Relaxed surfaces of MgPt5Ag2 (P2/m)

Miller indices refer to the conventional cell with roughly a = 4.8 Å, b = 2.8 Å, c = 9.2 Å, beta = 100.1°. A slab's termination, or an adsorbate's site, needn't be the most stable one. Unless it was free, the lattice is the bulk crystal's, which may come from another functional.

A (001) slab (2 Ag, 1 Mg and 5 Pt atoms), relaxed in RPBE with the first 4 atoms held:
8
Lattice="2.8467 0 0 0 4.8759 0 0 0 21.4397" pbc="T T F"
Pt 0 1.661 5.998
Pt 1.423 4.136 6.005
Mg 0 0 8.25
Pt 1.423 2.438 8.25
Pt 1.423 0.757 10.524
Pt 0 3.178 10.542
Ag 1.423 3.986 12.936
Ag 0 1.547 13.044

A (001) slab with H2O added as an adsorbate (8 Ag, 2 H, 4 Mg, 1 O and 20 Pt atoms), relaxed in RPBE with the first 16 atoms held:
35
Lattice="5.6933 4.8759 0 -5.6933 4.8759 0 0 0 21.4397" pbc="T T F"
Pt 0 1.661 5.998
Pt -4.27 4.136 6.005
Pt -1.423 4.136 6.005
Pt 1.423 4.136 6.005
Pt 4.27 4.136 6.005
Pt -2.847 6.537 5.998
Pt 0 6.537 5.998
Pt 2.847 6.537 5.998
Mg 0 0 8.25
Pt -1.423 2.438 8.25
Pt 1.423 2.438 8.25
Mg -2.847 4.876 8.25
Mg 0 4.876 8.25
Mg 2.847 4.876 8.25
Pt -1.423 7.314 8.25
Pt 1.423 7.314 8.25
Pt -2.845 3.191 10.545
Pt -0.001 3.191 10.548
Pt 2.847 3.191 10.542
Pt -4.27 5.647 10.522
Pt -1.423 5.646 10.527
Pt 1.422 5.646 10.522
Pt 4.27 5.647 10.522
Pt 0 8.066 10.542
Ag -4.271 4.011 12.934
Ag 1.425 4.011 12.938
Ag 4.27 4.01 12.938
Ag 0.001 1.567 13.043
Ag -1.424 4.011 12.958
Ag -2.848 6.448 13.038
Ag 0.001 6.448 13.044
Ag 2.846 6.444 13.033
H -2.147 2.972 16.321
O -1.594 3.762 16.433
H -2.236 4.472 16.597

A (001) slab with H2O added as an adsorbate (8 Ag, 2 H, 4 Mg, 1 O and 20 Pt atoms), relaxed in RPBE with the first 16 atoms held:
35
Lattice="5.6933 4.8759 0 -5.6933 4.8759 0 0 0 21.4397" pbc="T T F"
Ag 0 1.534 5.896
Ag -2.847 6.41 5.896
Ag 0 6.41 5.896
Ag 2.847 6.41 5.896
Ag -4.27 3.973 5.986
Ag -1.423 3.973 5.986
Ag 1.423 3.973 5.986
Ag 4.27 3.973 5.986
Pt -2.847 3.171 8.389
Pt 0 3.171 8.389
Pt 2.847 3.171 8.389
Pt -4.27 5.603 8.405
Pt -1.423 5.603 8.405
Pt 1.423 5.603 8.405
Pt 4.27 5.603 8.405
Pt 0 8.047 8.389
Pt -1.422 2.404 10.681
Pt 1.423 2.404 10.681
Mg -2.845 4.841 10.678
Mg 0.001 4.841 10.679
Mg 2.846 4.841 10.678
Pt -1.422 7.283 10.678
Pt 1.423 7.283 10.677
Mg 0 9.722 10.684
Pt 0.001 1.627 12.936
Pt -4.267 4.095 12.921
Pt -1.423 4.097 12.919
Pt 1.424 4.096 12.919
Pt 4.268 4.095 12.921
Pt -2.842 6.491 12.926
Pt 0.001 6.496 12.926
Pt 2.843 6.491 12.926
H -0.841 1.022 16.184
O -0.06 1.598 16.243
H 0.683 0.974 16.278

A (001) slab with NH3 added as an adsorbate (8 Ag, 3 H, 4 Mg, 1 N and 20 Pt atoms), relaxed in RPBE with the first 16 atoms held:
36
Lattice="5.6933 4.8759 0 -5.6933 4.8759 0 0 0 21.4397" pbc="T T F"
Ag 0 1.534 5.896
Ag -2.847 6.41 5.896
Ag 0 6.41 5.896
Ag 2.847 6.41 5.896
Ag -4.27 3.973 5.986
Ag -1.423 3.973 5.986
Ag 1.423 3.973 5.986
Ag 4.27 3.973 5.986
Pt -2.847 3.171 8.389
Pt 0 3.171 8.389
Pt 2.847 3.171 8.389
Pt -4.27 5.603 8.405
Pt -1.423 5.603 8.405
Pt 1.423 5.603 8.405
Pt 4.27 5.603 8.405
Pt 0 8.047 8.389
Pt -1.408 2.393 10.7
Pt 1.407 2.393 10.701
Mg -2.847 4.848 10.663
Mg 2.845 4.849 10.663
Mg 0 4.851 10.674
Pt -1.425 7.294 10.668
Pt 1.424 7.294 10.669
Mg 0 9.731 10.693
Pt -4.254 4.125 12.91
Pt 4.25 4.124 12.91
Pt -1.436 4.155 12.917
Pt 1.434 4.156 12.917
Pt -2.817 6.528 12.921
Pt -0.001 6.546 12.927
Pt 2.817 6.529 12.922
Pt 0.001 1.724 13.012
N 0.007 1.565 15.221
H -0.328 0.645 15.511
H 0.958 1.703 15.565
H -0.606 2.283 15.609

A (001) slab with NH3 added as an adsorbate (8 Ag, 3 H, 4 Mg, 1 N and 20 Pt atoms), relaxed in RPBE with the first 16 atoms held:
36
Lattice="5.6933 4.8759 0 -5.6933 4.8759 0 0 0 21.4397" pbc="T T F"
Pt 0 1.661 5.998
Pt -4.27 4.136 6.005
Pt -1.423 4.136 6.005
Pt 1.423 4.136 6.005
Pt 4.27 4.136 6.005
Pt -2.847 6.537 5.998
Pt 0 6.537 5.998
Pt 2.847 6.537 5.998
Mg 0 0 8.25
Pt -1.423 2.438 8.25
Pt 1.423 2.438 8.25
Mg -2.847 4.876 8.25
Mg 0 4.876 8.25
Mg 2.847 4.876 8.25
Pt -1.423 7.314 8.25
Pt 1.423 7.314 8.25
Pt 0 3.193 10.532
Pt 2.847 3.193 10.534
Pt -4.27 5.641 10.538
Pt -1.426 5.647 10.515
Pt 1.424 5.649 10.518
Pt 4.272 5.647 10.515
Pt -2.855 3.197 10.557
Pt 0.008 8.073 10.557
Ag -1.415 4.014 12.92
Ag 1.423 4.01 12.939
Ag 4.262 4.014 12.923
Ag -0.008 1.582 13.014
Ag -4.27 4.009 13.049
Ag -0.006 6.436 13.012
Ag 2.851 6.436 13.016
Ag -2.84 6.457 13.018
N -4.269 3.985 15.605
H -3.322 3.881 15.97
H -4.654 4.858 15.968
H 0.86 8.091 15.968
